Relaxed surfaces of Ni13Al2Te5 (I4/m)

Miller indices refer to the conventional cell with roughly a = 8.1 Å, c = 20.0 Å. A slab's termination, or an adsorbate's site, needn't be the most stable one. Unless it was free, the lattice is the bulk crystal's, which may come from another functional.

A (001) slab (8 Al, 52 Ni and 20 Te atoms), relaxed in RPBE:
80
Lattice="8.1242 0 0 -0.0155 16.2723 0 0 0 21.2264" pbc="T T F"
Te 2.434 0.812 7.097
Te 7.307 2.434 7.098
Te 4.057 4.064 7.094
Te 0.808 5.694 7.098
Te 5.681 7.317 7.097
Te 2.426 8.948 7.097
Te 7.299 10.571 7.098
Te 4.05 12.2 7.094
Te 0.8 13.83 7.098
Te 5.673 15.453 7.097
Ni 3.242 2.439 8.848
Ni 5.68 3.246 8.847
Ni -0.005 4.064 8.844
Ni 2.434 4.882 8.847
Ni 4.873 5.689 8.847
Ni 4.054 8.132 8.843
Ni 3.234 10.576 8.848
Ni 5.673 11.382 8.847
Ni -0.012 12.2 8.844
Ni 2.427 13.018 8.847
Ni 4.866 13.825 8.847
Ni 4.046 16.268 8.843
Ni 6.516 0.798 8.854
Ni 0.799 1.604 8.853
Ni 7.317 6.524 8.854
Ni 1.6 7.331 8.854
Ni 6.508 8.934 8.854
Ni 0.791 9.74 8.853
Ni 7.309 14.66 8.854
Ni 1.592 15.467 8.854
Ni 2.419 0.807 10.613
Al 4.868 1.616 10.613
Ni 7.311 2.421 10.613
Al 1.613 3.254 10.613
Ni 4.058 4.064 10.613
Al 6.502 4.874 10.613
Ni 0.805 5.707 10.613
Al 3.247 6.513 10.613
Ni 5.696 7.321 10.613
Ni -0.008 8.132 10.613
Ni 2.411 8.943 10.613
Al 4.86 9.752 10.613
Ni 7.303 10.557 10.613
Al 1.605 11.39 10.613
Ni 4.05 12.2 10.613
Al 6.495 13.01 10.613
Ni 0.797 13.844 10.613
Al 3.239 14.649 10.613
Ni 5.688 15.457 10.613
Ni -0.016 16.268 10.613
Ni 6.516 0.798 12.373
Ni 0.799 1.604 12.373
Ni 3.242 2.439 12.379
Ni 5.681 3.246 12.379
Ni -0.004 4.064 12.383
Ni 2.435 4.882 12.379
Ni 4.873 5.689 12.379
Ni 7.317 6.524 12.373
Ni 1.599 7.33 12.372
Ni 4.054 8.132 12.383
Ni 6.508 8.934 12.373
Ni 0.791 9.74 12.373
Ni 3.234 10.576 12.379
Ni 5.673 11.382 12.379
Ni -0.012 12.2 12.383
Ni 2.427 13.018 12.379
Ni 4.866 13.825 12.379
Ni 7.309 14.66 12.373
Ni 1.592 15.467 12.372
Ni 4.046 16.268 12.383
Te 2.434 0.812 14.129
Te 7.307 2.434 14.128
Te 4.058 4.064 14.132
Te 0.809 5.694 14.128
Te 5.681 7.316 14.129
Te 2.426 8.948 14.129
Te 7.3 10.57 14.128
Te 4.05 12.2 14.132
Te 0.801 13.83 14.128
Te 5.673 15.452 14.129

A (001) slab with H added as an adsorbate (8 Al, 1 H, 52 Ni and 20 Te atoms, net moment 0.9 μB), relaxed in RPBE with the first 50 atoms held:
81
Lattice="8.1242 0 0 -0.0155 16.2723 0 0 0 21.2264" pbc="T T F"
Te 2.434 0.812 5.847
Te 7.307 2.434 5.848
Te 4.058 4.064 5.844
Te 0.808 5.694 5.848
Te 5.681 7.316 5.847
Te 2.426 8.948 5.847
Te 7.299 10.57 5.848
Te 4.05 12.2 5.844
Te 0.801 13.83 5.848
Te 5.673 15.453 5.847
Ni 6.516 0.798 7.604
Ni 0.799 1.604 7.604
Ni 3.242 2.439 7.597
Ni 5.681 3.246 7.597
Ni -0.004 4.064 7.594
Ni 2.435 4.882 7.597
Ni 4.873 5.689 7.597
Ni 7.317 6.524 7.604
Ni 1.599 7.33 7.604
Ni 4.054 8.132 7.593
Ni 6.508 8.934 7.604
Ni 0.791 9.74 7.604
Ni 3.234 10.576 7.597
Ni 5.673 11.382 7.597
Ni -0.012 12.2 7.594
Ni 2.427 13.018 7.597
Ni 4.866 13.825 7.597
Ni 7.309 14.66 7.604
Ni 1.592 15.467 7.604
Ni 4.046 16.268 7.593
Ni 2.419 0.807 9.363
Al 4.868 1.616 9.363
Ni 7.311 2.421 9.363
Al 1.613 3.254 9.363
Ni 4.058 4.064 9.363
Al 6.502 4.874 9.363
Ni 0.805 5.707 9.363
Al 3.247 6.513 9.363
Ni 5.696 7.321 9.363
Ni -0.008 8.132 9.363
Ni 2.411 8.943 9.363
Al 4.86 9.752 9.363
Ni 7.303 10.557 9.363
Al 1.605 11.39 9.363
Ni 4.05 12.2 9.363
Al 6.495 13.01 9.363
Ni 0.797 13.844 9.363
Al 3.239 14.649 9.363
Ni 5.688 15.457 9.363
Ni -0.016 16.268 9.363
Ni 6.515 0.797 11.12
Ni 0.798 1.604 11.122
Ni 3.243 2.439 11.128
Ni 5.681 3.245 11.128
Ni 8.118 4.063 11.133
Ni 2.437 4.881 11.13
Ni 4.875 5.686 11.131
H -0.008 8.132 11.08
Ni 4.054 8.132 11.134
Ni 3.233 10.578 11.131
Ni 5.67 11.383 11.13
Ni -0.011 12.201 11.133
Ni 2.426 13.019 11.128
Ni 4.865 13.826 11.128
Ni 7.31 14.661 11.122
Ni 1.592 15.467 11.12
Ni 4.046 16.268 11.133
Ni 7.308 6.505 11.166
Ni 1.617 7.322 11.169
Ni 6.49 8.943 11.169
Ni 0.799 9.76 11.166
Te 2.434 0.812 12.878
Te 7.305 2.429 12.879
Te 4.061 4.056 12.884
Te 0.824 5.649 12.908
Te 5.642 7.299 12.91
Te 2.466 8.965 12.91
Te 7.284 10.615 12.908
Te 4.047 12.208 12.884
Te 0.802 13.835 12.879
Te 5.674 15.452 12.878
